Relaxed structures from a DFT study of an adlayer of NO on Al-terminated γ-TiAl(110)

They can include metastable forms and reference structures, such as a clean host or a free molecule. Learned potentials proposed many of the starting structures, and made any amorphous part.

A slab (Al48N13O13Ti36), relaxed in rev-vdW-DF2 with the first 48 atoms held:
110
Lattice="12.1905 0 0 -4.0635 11.2331 0 0 0 25" pbc="T T F"
Al 0 1.404 6
Al 4.064 1.404 6
Al 8.127 1.404 6
Al 0 4.212 6
Al 4.064 4.212 6
Al 8.127 4.212 6
Al 0 7.021 6
Al 4.064 7.021 6
Al 8.127 7.021 6
Al 0 9.829 6
Al 4.064 9.829 6
Al 8.127 9.829 6
Ti 2.032 0 7.404
Ti 6.095 0 7.404
Ti 10.159 0 7.404
Ti 2.032 2.808 7.404
Ti 6.095 2.808 7.404
Ti 10.159 2.808 7.404
Ti -2.032 5.617 7.404
Ti 2.032 5.617 7.404
Ti 6.095 5.617 7.404
Ti -2.032 8.425 7.404
Ti 2.032 8.425 7.404
Ti 6.095 8.425 7.404
Al 0 1.404 8.808
Al 4.064 1.404 8.808
Al 8.127 1.404 8.808
Al 0 4.212 8.808
Al 4.064 4.212 8.808
Al 8.127 4.212 8.808
Al 0 7.021 8.808
Al 4.064 7.021 8.808
Al 8.127 7.021 8.808
Al 0 9.829 8.808
Al 4.064 9.829 8.808
Al 8.127 9.829 8.808
Ti 2.032 0 10.212
Ti 6.095 0 10.212
Ti 10.159 0 10.212
Ti 2.032 2.808 10.212
Ti 6.095 2.808 10.212
Ti 10.159 2.808 10.212
Ti -2.032 5.617 10.212
Ti 2.032 5.617 10.212
Ti 6.095 5.617 10.212
Ti -2.032 8.425 10.212
Ti 2.032 8.425 10.212
Ti 6.095 8.425 10.212
Al 0.058 4.31 11.497
Al 0.054 6.984 11.491
Al 0.102 9.8 11.537
Al 4.144 1.383 11.635
Al 0.083 1.528 11.65
Al 8.091 4.177 11.578
Al 8.044 6.941 11.642
Al 4.052 7.025 11.568
Al 8.192 9.848 11.555
Al 8.085 1.324 11.674
Al 3.992 4.269 11.718
Al 3.898 9.783 11.771
Ti 10.4 0.181 12.884
Ti -1.918 8.261 12.859
Ti -1.913 10.986 12.905
Ti 6.331 8.605 12.973
Ti 6.039 2.918 13.144
Ti 10.089 5.303 13.074
Ti 1.991 5.679 13.163
Ti 6.107 0.09 13.333
Ti 5.843 5.861 13.33
N -0.626 9.583 13.338
N 8.673 4.03 13.417
N 11.359 1.762 13.633
N 7.303 7.056 13.551
N 4.655 1.566 13.681
Ti 2.757 2.6 13.698
N 3.466 4.41 13.803
N 3.166 9.412 13.767
Al -0.081 3.522 13.88
Ti 9.336 2.32 13.955
Ti 1.129 8.805 14.03
Al 3.751 7.636 14.106
N -2.194 7.003 14.212
N 5.972 10.046 14.207
N 2.189 0.7 14.531
N 0.601 6.836 14.452
N 6.248 4.316 14.565
Al 4.278 10.633 14.701
O -1.194 4.531 14.767
O 2.045 7.044 14.855
O 1.192 2.98 14.969
O 1.111 10.439 15.005
Al 0.542 1.279 15.141
O 4.724 6.535 15.093
Al 3.915 0.46 15.208
Al 8.281 7.355 15.204
Al 8 4.321 15.272
Al 4.587 4.772 15.406
Al -1.12 6.158 15.476
O 8.734 2.703 15.773
Al 6.805 10.251 15.91
O 7.683 8.77 15.992
N 8.556 5.804 16.175
O 11.75 0.451 16.25
O 4.848 10.994 16.407
Al 8.034 1.303 16.584
O 4.003 1.129 16.77
O 9.878 6.037 16.816
O 4.542 3.945 16.901
Al 5.094 2.353 17.178
O 6.702 1.832 17.483

A slab (Al48N14O14Ti36), relaxed in rev-vdW-DF2 with the first 48 atoms held:
112
Lattice="12.1905 0 0 -4.0635 11.2331 0 0 0 25" pbc="T T F"
Al 0 1.404 6
Al 4.064 1.404 6
Al 8.127 1.404 6
Al 0 4.212 6
Al 4.064 4.212 6
Al 8.127 4.212 6
Al 0 7.021 6
Al 4.064 7.021 6
Al 8.127 7.021 6
Al 0 9.829 6
Al 4.064 9.829 6
Al 8.127 9.829 6
Ti 2.032 0 7.404
Ti 6.095 0 7.404
Ti 10.159 0 7.404
Ti 2.032 2.808 7.404
Ti 6.095 2.808 7.404
Ti 10.159 2.808 7.404
Ti -2.032 5.617 7.404
Ti 2.032 5.617 7.404
Ti 6.095 5.617 7.404
Ti -2.032 8.425 7.404
Ti 2.032 8.425 7.404
Ti 6.095 8.425 7.404
Al 0 1.404 8.808
Al 4.064 1.404 8.808
Al 8.127 1.404 8.808
Al 0 4.212 8.808
Al 4.064 4.212 8.808
Al 8.127 4.212 8.808
Al 0 7.021 8.808
Al 4.064 7.021 8.808
Al 8.127 7.021 8.808
Al 0 9.829 8.808
Al 4.064 9.829 8.808
Al 8.127 9.829 8.808
Ti 2.032 0 10.212
Ti 6.095 0 10.212
Ti 10.159 0 10.212
Ti 2.032 2.808 10.212
Ti 6.095 2.808 10.212
Ti 10.159 2.808 10.212
Ti -2.032 5.617 10.212
Ti 2.032 5.617 10.212
Ti 6.095 5.617 10.212
Ti -2.032 8.425 10.212
Ti 2.032 8.425 10.212
Ti 6.095 8.425 10.212
Al -0.061 9.784 11.427
Al 8.085 1.334 11.518
Al 4.072 1.503 11.491
Al 4.065 4.214 11.532
Al 8.087 4.213 11.506
Al 8.099 7.053 11.539
Al -0.056 6.95 11.632
Al 0.031 1.477 11.828
Al 4.018 7.027 11.768
Al 4.008 9.788 11.792
Al 0.141 4.242 11.937
Al 8.423 9.867 11.946
Ti 10.117 0.053 12.786
Ti 6.098 5.573 12.899
Ti 1.712 11.162 12.9
Ti 9.854 2.768 13.025
Ti 9.912 5.717 13.03
Ti 1.652 8.399 13.032
Ti 6.149 2.771 13.07
Ti 6.145 8.386 13.124
Ti 2.534 0.114 13.216
N 0.134 9.952 13.404
Ti -1.52 8.563 13.52
N 11.187 1.435 13.601
Ti 2.342 3.275 13.584
N 4.972 6.968 13.599
N 5.142 9.9 13.689
N -2.889 9.985 13.79
N 0.625 4.211 13.881
N 6.151 1.207 14.282
N 2.991 1.613 14.287
N 6.068 4.246 14.286
N 9.902 4.221 14.258
N -2.447 7.044 14.351
Al 7.994 1.352 14.476
N 2.624 7.438 14.464
Al 7.995 4.179 14.712
O 3.097 4.629 14.671
Ti 1.412 5.832 14.838
O 7.18 8.24 14.791
O 1.388 7.997 15.073
Al -0.717 4.057 15.288
Al 4.293 7.518 15.332
Al 0.547 9.668 15.31
Al 8.432 9.449 15.382
Al 10.985 1.195 15.492
Al 4.556 1.371 15.508
Al 8.151 6.906 15.457
O -0.923 8.811 15.519
Al 4.665 4.298 15.584
Al 5.457 10.171 15.576
O 9.154 0.716 15.664
O 7.238 10.679 15.887
O 7.912 5.325 16.015
N -0.399 5.796 15.988
Al -1.562 7.297 16.026
O -0.692 2.626 16.243
O 0.669 11.053 16.245
O 4.588 8.912 16.288
O 4.673 2.816 16.405
N 4.696 5.995 16.446
O 0.913 5.627 16.61
O 9.016 8.086 16.556
O 5.064 6.17 17.631

A slab (Al48N14O14Ti36), relaxed in rev-vdW-DF2 with the first 48 atoms held:
112
Lattice="12.1905 0 0 -4.0635 11.2331 0 0 0 25" pbc="T T F"
Al 0 1.404 6
Al 4.064 1.404 6
Al 8.127 1.404 6
Al 0 4.212 6
Al 4.064 4.212 6
Al 8.127 4.212 6
Al 0 7.021 6
Al 4.064 7.021 6
Al 8.127 7.021 6
Al 0 9.829 6
Al 4.064 9.829 6
Al 8.127 9.829 6
Ti 2.032 0 7.404
Ti 6.095 0 7.404
Ti 10.159 0 7.404
Ti 2.032 2.808 7.404
Ti 6.095 2.808 7.404
Ti 10.159 2.808 7.404
Ti -2.032 5.617 7.404
Ti 2.032 5.617 7.404
Ti 6.095 5.617 7.404
Ti -2.032 8.425 7.404
Ti 2.032 8.425 7.404
Ti 6.095 8.425 7.404
Al 0 1.404 8.808
Al 4.064 1.404 8.808
Al 8.127 1.404 8.808
Al 0 4.212 8.808
Al 4.064 4.212 8.808
Al 8.127 4.212 8.808
Al 0 7.021 8.808
Al 4.064 7.021 8.808
Al 8.127 7.021 8.808
Al 0 9.829 8.808
Al 4.064 9.829 8.808
Al 8.127 9.829 8.808
Ti 2.032 0 10.212
Ti 6.095 0 10.212
Ti 10.159 0 10.212
Ti 2.032 2.808 10.212
Ti 6.095 2.808 10.212
Ti 10.159 2.808 10.212
Ti -2.032 5.617 10.212
Ti 2.032 5.617 10.212
Ti 6.095 5.617 10.212
Ti -2.032 8.425 10.212
Ti 2.032 8.425 10.212
Ti 6.095 8.425 10.212
Al 4.073 1.372 11.374
Al 0.031 9.76 11.436
Al 4.075 4.294 11.516
Al 4.103 7.016 11.496
Al 3.989 9.889 11.489
Al 0.032 6.976 11.577
Al 8.052 1.428 11.678
Al 8.095 4.255 11.681
Al 8.166 9.806 11.716
Al 0.089 1.44 11.759
Al 0.06 4.226 11.757
Al 8.212 7.037 11.819
Ti 10.193 0.053 12.862
Ti -1.767 8.381 12.979
Ti 10.1 2.972 13.11
Ti 2.277 8.051 13.149
Ti 1.628 11.175 13.109
Ti 2.547 2.727 13.247
Ti 5.921 5.793 13.225
N 4.035 1.182 13.278
Ti 5.573 8.591 13.315
Ti -1.509 11.173 13.283
Ti 5.444 2.76 13.364
N 11.317 1.418 13.505
N -0.874 4.407 13.472
N 4.114 7.102 13.512
N 9.108 7.179 13.583
N 6.585 1.372 14.043
Ti 3.165 5.347 14.112
O 1.569 6.533 14.074
N 5.015 10.356 14.145
Ti -1.853 5.81 14.307
N 2.105 9.612 14.257
N 1.321 3.078 14.541
O 3.903 3.437 14.514
N 6.295 4.314 14.454
N -1.055 9.396 14.488
Al 8.338 1.034 14.636
N 6.375 7.266 14.634
Al 8.096 4.184 14.708
Al 0.377 1.501 14.871
O 8.973 2.669 14.86
O 1.308 0.06 15.049
Al -0.056 4.029 15.197
Al 8.11 7.229 15.21
Al 3.626 9.871 15.427
Al 0.564 9.545 15.483
O 8.784 5.569 15.593
Al 4.774 7.21 15.567
Al -2.507 9.669 15.564
Al 5.021 3.937 15.831
O -0.359 5.66 15.771
Al 1.145 6.622 15.856
N 4.062 5.565 16.008
O 7.612 0.288 16.142
Al 5.96 1.068 16.109
N -0.635 2.481 16.17
O 2.595 5.44 16.166
O 8.649 8.522 16.226
O 0.669 11.117 16.183
O 4.061 8.517 16.354
O 0.862 8.165 16.465
O 5.665 2.644 16.737
O 10.686 2.208 17.02

A slab (Al48N14O14Ti36), relaxed in rev-vdW-DF2 with the first 48 atoms held:
112
Lattice="12.1905 0 0 -4.0635 11.2331 0 0 0 25" pbc="T T F"
Al 0 1.404 6
Al 4.064 1.404 6
Al 8.127 1.404 6
Al 0 4.212 6
Al 4.064 4.212 6
Al 8.127 4.212 6
Al 0 7.021 6
Al 4.064 7.021 6
Al 8.127 7.021 6
Al 0 9.829 6
Al 4.064 9.829 6
Al 8.127 9.829 6
Ti 2.032 0 7.404
Ti 6.095 0 7.404
Ti 10.159 0 7.404
Ti 2.032 2.808 7.404
Ti 6.095 2.808 7.404
Ti 10.159 2.808 7.404
Ti -2.032 5.617 7.404
Ti 2.032 5.617 7.404
Ti 6.095 5.617 7.404
Ti -2.032 8.425 7.404
Ti 2.032 8.425 7.404
Ti 6.095 8.425 7.404
Al 0 1.404 8.808
Al 4.064 1.404 8.808
Al 8.127 1.404 8.808
Al 0 4.212 8.808
Al 4.064 4.212 8.808
Al 8.127 4.212 8.808
Al 0 7.021 8.808
Al 4.064 7.021 8.808
Al 8.127 7.021 8.808
Al 0 9.829 8.808
Al 4.064 9.829 8.808
Al 8.127 9.829 8.808
Ti 2.032 0 10.212
Ti 6.095 0 10.212
Ti 10.159 0 10.212
Ti 2.032 2.808 10.212
Ti 6.095 2.808 10.212
Ti 10.159 2.808 10.212
Ti -2.032 5.617 10.212
Ti 2.032 5.617 10.212
Ti 6.095 5.617 10.212
Ti -2.032 8.425 10.212
Ti 2.032 8.425 10.212
Ti 6.095 8.425 10.212
Al 0.029 9.735 11.437
Al -0.013 1.287 11.457
Al -0.044 4.142 11.491
Al -0.048 7.024 11.457
Al 4.089 4.271 11.61
Al 8.197 9.85 11.561
Al 3.961 1.521 11.654
Al 8.173 4.185 11.744
Al 8.169 7.104 11.683
Al 4.093 9.788 11.716
Al 8.317 1.392 11.79
Al 3.932 7.023 11.811
Ti 1.717 5.597 12.876
Ti 6.25 5.722 12.916
Ti 1.846 11.081 12.851
Ti -1.726 10.875 13.034
Ti 6.197 10.985 13.082
Ti 1.711 2.617 13.235
Ti -1.797 5.833 13.208
Ti 6.008 2.94 13.275
Ti 10.625 2.708 13.404
N 0.081 6.688 13.418
N 0.257 10.019 13.396
N 3.17 1.372 13.54
N 7.247 7.282 13.488
N 9.224 1.337 13.628
N 7.325 4.229 13.609
O 2.862 7.131 13.657
Ti 1.171 8.291 13.713
Ti 5.654 8.322 13.828
N 2.272 4.211 14.071
N 6.198 1.197 14.152
O 0.102 1.971 14.247
N 10.047 4.247 14.223
Ti 8.565 8.759 14.178
Al 4.094 4.682 14.559
N 6.713 9.797 14.63
N -2.229 10.028 14.609
N -2.243 7.031 14.779
Al 7.89 1.001 14.953
Al 4.443 1.457 15.018
O 4.836 3.171 15.035
Al 8.409 4.243 15.169
Al -0.482 6.715 15.338
Al -0.494 10.027 15.309
Al 3.182 7.222 15.473
O 4.685 8.119 15.576
N 0.33 8.366 15.623
O 1.8 8.414 15.664
O 3.865 10.74 15.741
Al 1.692 4.435 15.929
Al 0.637 1.43 15.957
N 8.118 2.552 16.043
O 3.248 5.538 16.009
O 4.041 0.22 16.123
Al 8.709 6.927 16.114
O 0.362 5.49 16.161
Al 5.167 9.76 16.174
O 8.045 5.417 16.388
O 8.381 8.589 16.355
Al 7.729 10.258 16.429
O 1.575 2.783 16.461
O 7.95 2.501 17.282
O 6.293 10.16 17.383

A slab (Al48N14O14Ti36), relaxed in rev-vdW-DF2 with the first 48 atoms held:
112
Lattice="12.1905 0 0 -4.0635 11.2331 0 0 0 25" pbc="T T F"
Al 0 1.404 6
Al 4.064 1.404 6
Al 8.127 1.404 6
Al 0 4.212 6
Al 4.064 4.212 6
Al 8.127 4.212 6
Al 0 7.021 6
Al 4.064 7.021 6
Al 8.127 7.021 6
Al 0 9.829 6
Al 4.064 9.829 6
Al 8.127 9.829 6
Ti 2.032 0 7.404
Ti 6.095 0 7.404
Ti 10.159 0 7.404
Ti 2.032 2.808 7.404
Ti 6.095 2.808 7.404
Ti 10.159 2.808 7.404
Ti -2.032 5.617 7.404
Ti 2.032 5.617 7.404
Ti 6.095 5.617 7.404
Ti -2.032 8.425 7.404
Ti 2.032 8.425 7.404
Ti 6.095 8.425 7.404
Al 0 1.404 8.808
Al 4.064 1.404 8.808
Al 8.127 1.404 8.808
Al 0 4.212 8.808
Al 4.064 4.212 8.808
Al 8.127 4.212 8.808
Al 0 7.021 8.808
Al 4.064 7.021 8.808
Al 8.127 7.021 8.808
Al 0 9.829 8.808
Al 4.064 9.829 8.808
Al 8.127 9.829 8.808
Ti 2.032 0 10.212
Ti 6.095 0 10.212
Ti 10.159 0 10.212
Ti 2.032 2.808 10.212
Ti 6.095 2.808 10.212
Ti 10.159 2.808 10.212
Ti -2.032 5.617 10.212
Ti 2.032 5.617 10.212
Ti 6.095 5.617 10.212
Ti -2.032 8.425 10.212
Ti 2.032 8.425 10.212
Ti 6.095 8.425 10.212
Al 0.038 1.388 11.397
Al 0.045 4.266 11.526
Al -0.024 7.142 11.485
Al -0.068 9.906 11.509
Al 8.168 1.369 11.551
Al 4.072 7.047 11.617
Al 8.235 9.76 11.592
Al 3.904 1.4 11.74
Al 8.167 4.092 11.721
Al 4.185 9.909 11.737
Al 3.863 4.205 11.89
Al 8.419 6.874 12.171
Ti 6.153 5.415 12.882
Ti 6.179 8.521 12.884
Ti 1.771 5.948 13.046
Ti 1.731 0.245 13.146
Ti 6.148 2.478 13.072
Ti 10.545 2.651 13.075
Ti -1.835 8.561 13.155
N 0.118 1.501 13.319
Ti 1.853 10.628 13.252
N 0.087 7.224 13.423
N 2.981 1.731 13.456
Ti -1.306 5.721 13.547
N 7.009 6.929 13.529
N 8.549 9.737 13.55
N 5.253 10.092 13.515
Ti 1.531 3.011 13.601
N 7.242 3.962 13.601
N 2.859 4.465 13.607
Ti 11.03 0.003 13.695
N 9.56 6.983 13.854
N 5.613 0.962 14.165
O 9.691 1.396 14.196
N 10.131 4.026 14.294
Al 3.826 7.569 14.292
N 2.748 9.292 14.506
O 2.318 6.742 14.811
Ti 1.093 8.193 14.835
Al 4.154 4.504 14.912
Al 4.166 10.416 14.987
Al 3.997 1.508 15.058
Al 8.333 4.019 15.15
O 4.917 6.141 15.155
O 0.715 3.175 15.379
Al 6.646 6.787 15.395
Al 8.101 9.431 15.422
O 7.667 11.171 15.59
N 2.708 0.301 15.806
O 4.326 3.064 15.79
Al -0.875 3.974 15.774
O -0.966 5.771 15.753
O 6.707 8.47 15.796
N 8.02 5.694 15.939
Al 9.68 6.76 15.897
Al -1.15 9.734 15.937
Al 9.256 1.754 16.006
Al 0.275 1.502 16.134
O -2.583 8.666 16.088
O 8.555 0.188 16.315
O 0.213 8.733 16.3
O 10.918 2.373 16.636
O 1.81 0.934 16.819
O 8.761 6.031 17.236

A slab (Al48N14O14Ti36), relaxed in rev-vdW-DF2 with the first 48 atoms held:
112
Lattice="12.1905 0 0 -4.0635 11.2331 0 0 0 25" pbc="T T F"
Al 0 1.404 6
Al 4.064 1.404 6
Al 8.127 1.404 6
Al 0 4.212 6
Al 4.064 4.212 6
Al 8.127 4.212 6
Al 0 7.021 6
Al 4.064 7.021 6
Al 8.127 7.021 6
Al 0 9.829 6
Al 4.064 9.829 6
Al 8.127 9.829 6
Ti 2.032 0 7.404
Ti 6.095 0 7.404
Ti 10.159 0 7.404
Ti 2.032 2.808 7.404
Ti 6.095 2.808 7.404
Ti 10.159 2.808 7.404
Ti -2.032 5.617 7.404
Ti 2.032 5.617 7.404
Ti 6.095 5.617 7.404
Ti -2.032 8.425 7.404
Ti 2.032 8.425 7.404
Ti 6.095 8.425 7.404
Al 0 1.404 8.808
Al 4.064 1.404 8.808
Al 8.127 1.404 8.808
Al 0 4.212 8.808
Al 4.064 4.212 8.808
Al 8.127 4.212 8.808
Al 0 7.021 8.808
Al 4.064 7.021 8.808
Al 8.127 7.021 8.808
Al 0 9.829 8.808
Al 4.064 9.829 8.808
Al 8.127 9.829 8.808
Ti 2.032 0 10.212
Ti 6.095 0 10.212
Ti 10.159 0 10.212
Ti 2.032 2.808 10.212
Ti 6.095 2.808 10.212
Ti 10.159 2.808 10.212
Ti -2.032 5.617 10.212
Ti 2.032 5.617 10.212
Ti 6.095 5.617 10.212
Ti -2.032 8.425 10.212
Ti 2.032 8.425 10.212
Ti 6.095 8.425 10.212
Al 4.085 4.193 11.382
Al 8.145 9.889 11.43
Al 8.159 6.879 11.536
Al 4.07 1.304 11.645
Al -0.036 1.515 11.568
Al -0.133 6.98 11.621
Al 4.153 7.181 11.595
Al 8.021 1.397 11.718
Al 0.028 4.237 11.695
Al -0.045 9.822 11.714
Al 4.019 9.857 11.731
Al 8.342 4.141 11.831
Ti 2.308 2.932 12.993
Ti 5.855 2.857 13.01
Ti 2.41 5.571 12.989
Ti 1.874 8.309 12.963
Ti -2.359 8.556 12.98
Ti 5.668 5.56 13.082
Ti 1.709 0.186 13.182
Ti 6.646 8.357 13.175
Ti 6.441 11.204 13.231
N 7.08 1.477 13.431
N 3.94 4.312 13.376
Ti 1.975 11.09 13.372
N -0.066 1.175 13.49
N 8.352 7.302 13.474
N 3.212 9.565 13.548
N 5.017 7.252 13.554
N 9.149 3.998 13.664
Ti 10.497 2.652 13.802
Ti 9.69 5.865 13.854
N 1.808 6.857 14.168
O 9.476 1.161 14.422
N 6.409 4.371 14.367
N 5.769 9.745 14.37
N -2.027 9.907 14.431
N 2.286 1.737 14.537
O 7.239 9.724 14.578
O -0.856 5.93 14.682
Al 4.282 8.584 14.736
Al 4.079 1.642 14.934
Al -0.201 9.661 14.88
N 4.967 0.003 15.079
Al 7.74 1.253 15.152
Al 4.749 4.047 15.241
Al 0.569 1.667 15.277
Al 8.024 4.075 15.296
O -0.551 3.065 15.388
O 2.317 11.193 15.516
Al 0.612 6.799 15.598
N 8.835 5.743 15.721
Al -3.437 9.983 15.798
O 0.179 8.419 15.952
Al -0.797 4.693 16.083
O 7.763 2.609 16.165
O 4.071 8.027 16.329
O 0.413 0.355 16.352
O 9.638 4.73 16.52
O 4.243 5.08 16.487
Al 8.045 7.085 16.733
O 0.538 5.509 16.772
Al 4.878 6.618 16.832
O 8.756 8.6 16.788
O 6.509 6.708 17.31

A slab (Al48N14O14Ti36), relaxed in rev-vdW-DF2 with the first 48 atoms held:
112
Lattice="12.1905 0 0 -4.0635 11.2331 0 0 0 25" pbc="T T F"
Al 0 1.404 6
Al 4.064 1.404 6
Al 8.127 1.404 6
Al 0 4.212 6
Al 4.064 4.212 6
Al 8.127 4.212 6
Al 0 7.021 6
Al 4.064 7.021 6
Al 8.127 7.021 6
Al 0 9.829 6
Al 4.064 9.829 6
Al 8.127 9.829 6
Ti 2.032 0 7.404
Ti 6.095 0 7.404
Ti 10.159 0 7.404
Ti 2.032 2.808 7.404
Ti 6.095 2.808 7.404
Ti 10.159 2.808 7.404
Ti -2.032 5.617 7.404
Ti 2.032 5.617 7.404
Ti 6.095 5.617 7.404
Ti -2.032 8.425 7.404
Ti 2.032 8.425 7.404
Ti 6.095 8.425 7.404
Al 0 1.404 8.808
Al 4.064 1.404 8.808
Al 8.127 1.404 8.808
Al 0 4.212 8.808
Al 4.064 4.212 8.808
Al 8.127 4.212 8.808
Al 0 7.021 8.808
Al 4.064 7.021 8.808
Al 8.127 7.021 8.808
Al 0 9.829 8.808
Al 4.064 9.829 8.808
Al 8.127 9.829 8.808
Ti 2.032 0 10.212
Ti 6.095 0 10.212
Ti 10.159 0 10.212
Ti 2.032 2.808 10.212
Ti 6.095 2.808 10.212
Ti 10.159 2.808 10.212
Ti -2.032 5.617 10.212
Ti 2.032 5.617 10.212
Ti 6.095 5.617 10.212
Ti -2.032 8.425 10.212
Ti 2.032 8.425 10.212
Ti 6.095 8.425 10.212
Al 4.117 1.477 11.444
Al 8.108 7.044 11.386
Al 8.076 4.12 11.532
Al -0.001 9.7 11.528
Al -0.011 1.323 11.616
Al -0.027 4.273 11.588
Al 4.097 9.776 11.648
Al 8.124 9.896 11.563
Al 8.152 1.293 11.675
Al 4.053 7.026 11.661
Al 0.04 6.969 11.875
Al 4.141 4.249 12.028
Ti 10.216 2.754 12.875
Ti 6.13 2.658 12.957
Ti 6.237 8.38 12.969
Ti 1.67 11.113 13.006
Ti 9.817 5.613 13.07
Ti 2.071 8.439 13.077
Ti 2.655 0.121 13.235
N 8.182 7.088 13.248
Ti -2.375 8.381 13.179
N 4.078 8.439 13.172
N 2.71 3.705 13.302
Ti 6.122 11.149 13.303
N 4.528 1.351 13.384
Ti 2.125 5.593 13.409
Ti 6.63 5.69 13.385
O 7.713 9.781 13.523
N 11.469 1.425 13.561
Ti 1.072 2.769 13.68
N 5.377 4.23 13.656
N 0.886 7.023 13.817
N 9.916 4.111 14.263
N 1.998 1.342 14.441
N -1.861 6.917 14.378
N -1.715 9.806 14.398
O 5.921 7.193 14.461
Al 3.522 2.432 14.559
Al 8.098 3.695 14.618
N 1.852 9.98 14.559
O 4.88 11.202 14.737
Al 4.239 7.501 14.85
O 3.501 5.904 14.953
Al 0.078 9.478 15.041
Al 8.473 6.891 15.183
N 7.456 5.297 15.335
Al -3.441 9.854 15.342
O 0.313 3.128 15.407
Al -0.385 1.462 15.525
Al 4.767 4.655 15.457
Al -0.35 6.811 15.496
Al 3.328 10.473 15.666
Al -1.223 3.941 15.813
Al 8.679 1.481 15.875
O 4.07 3.184 15.977
O 8.356 8.344 16.026
O 6.297 5.223 16.195
N 3.894 8.739 16.228
O 8.128 11.197 16.163
O 10.29 2.223 16.262
O 0.026 8.311 16.26
O -0.752 5.437 16.461
O 7.445 0.616 16.704
O 3.979 8.383 17.435

A slab (Al48N14O14Ti36), relaxed in rev-vdW-DF2 with the first 48 atoms held:
112
Lattice="12.1905 0 0 -4.0635 11.2331 0 0 0 25" pbc="T T F"
Al 0 1.404 6
Al 4.064 1.404 6
Al 8.127 1.404 6
Al 0 4.212 6
Al 4.064 4.212 6
Al 8.127 4.212 6
Al 0 7.021 6
Al 4.064 7.021 6
Al 8.127 7.021 6
Al 0 9.829 6
Al 4.064 9.829 6
Al 8.127 9.829 6
Ti 2.032 0 7.404
Ti 6.095 0 7.404
Ti 10.159 0 7.404
Ti 2.032 2.808 7.404
Ti 6.095 2.808 7.404
Ti 10.159 2.808 7.404
Ti -2.032 5.617 7.404
Ti 2.032 5.617 7.404
Ti 6.095 5.617 7.404
Ti -2.032 8.425 7.404
Ti 2.032 8.425 7.404
Ti 6.095 8.425 7.404
Al 0 1.404 8.808
Al 4.064 1.404 8.808
Al 8.127 1.404 8.808
Al 0 4.212 8.808
Al 4.064 4.212 8.808
Al 8.127 4.212 8.808
Al 0 7.021 8.808
Al 4.064 7.021 8.808
Al 8.127 7.021 8.808
Al 0 9.829 8.808
Al 4.064 9.829 8.808
Al 8.127 9.829 8.808
Ti 2.032 0 10.212
Ti 6.095 0 10.212
Ti 10.159 0 10.212
Ti 2.032 2.808 10.212
Ti 6.095 2.808 10.212
Ti 10.159 2.808 10.212
Ti -2.032 5.617 10.212
Ti 2.032 5.617 10.212
Ti 6.095 5.617 10.212
Ti -2.032 8.425 10.212
Ti 2.032 8.425 10.212
Ti 6.095 8.425 10.212
Al 4 1.322 11.518
Al -0.053 7.009 11.454
Al 4.116 9.674 11.458
Al 0.151 4.207 11.635
Al 3.931 4.282 11.599
Al 8.092 6.967 11.587
Al 8.104 9.847 11.585
Al -0.027 1.419 11.657
Al 8.006 1.502 11.668
Al 0.174 9.834 11.701
Al 8.27 4.171 11.772
Al 3.492 7.049 12.145
Ti 5.858 11.203 12.912
Ti 2.077 0.107 13.034
Ti 5.971 5.714 12.974
Ti -1.966 8.255 12.966
Ti 5.639 2.61 13.105
Ti 2.084 2.806 13.06
Ti -1.693 5.218 13.222
Ti 2.56 10.84 13.173
N 7.442 6.792 13.413
Ti 6.469 8.487 13.422
N 4.384 10.029 13.353
N 3.663 1.415 13.456
O 4.878 7.235 13.509
O 0.597 1.338 13.606
N 0.27 4.54 13.644
N 0.949 9.853 13.607
N 7.016 1.431 13.675
N 9.029 4.002 13.681
Ti 0.962 7.945 13.698
N 2.473 6.893 13.843
N 6.034 4.222 14.216
N -2.161 6.785 14.199
N -1.943 9.8 14.218
Ti 2.159 5.038 14.278
Ti 9.443 2.368 14.689
N 10.034 0.497 14.771
N 7.559 8.941 14.979
Al 7.701 4.372 15.063
Al 3.848 7.282 15.089
Al -0.243 9.88 15.074
Al -0.378 1.045 15.191
N 2.675 3.211 15.161
Al 8.369 7.153 15.186
Al 4.656 10.177 15.294
Al 3.646 1.502 15.376
Al 4.58 4.037 15.397
O 6.145 8.889 15.402
O 11.188 2.725 15.537
O 0.097 8.135 15.451
Al 6.812 1.366 15.643
Al -0.15 4.317 15.554
O 3.905 5.611 15.666
Al -3.095 9.717 15.761
O 5.17 2.348 15.879
O 8.017 2.744 15.884
Al -1.206 6.952 15.871
O 3.712 8.801 15.859
O 1.661 3.984 15.987
O 7.893 5.744 16.056
O -0.359 11.206 16.148
O 0.577 0.097 16.246
O -2.571 8.073 16.408
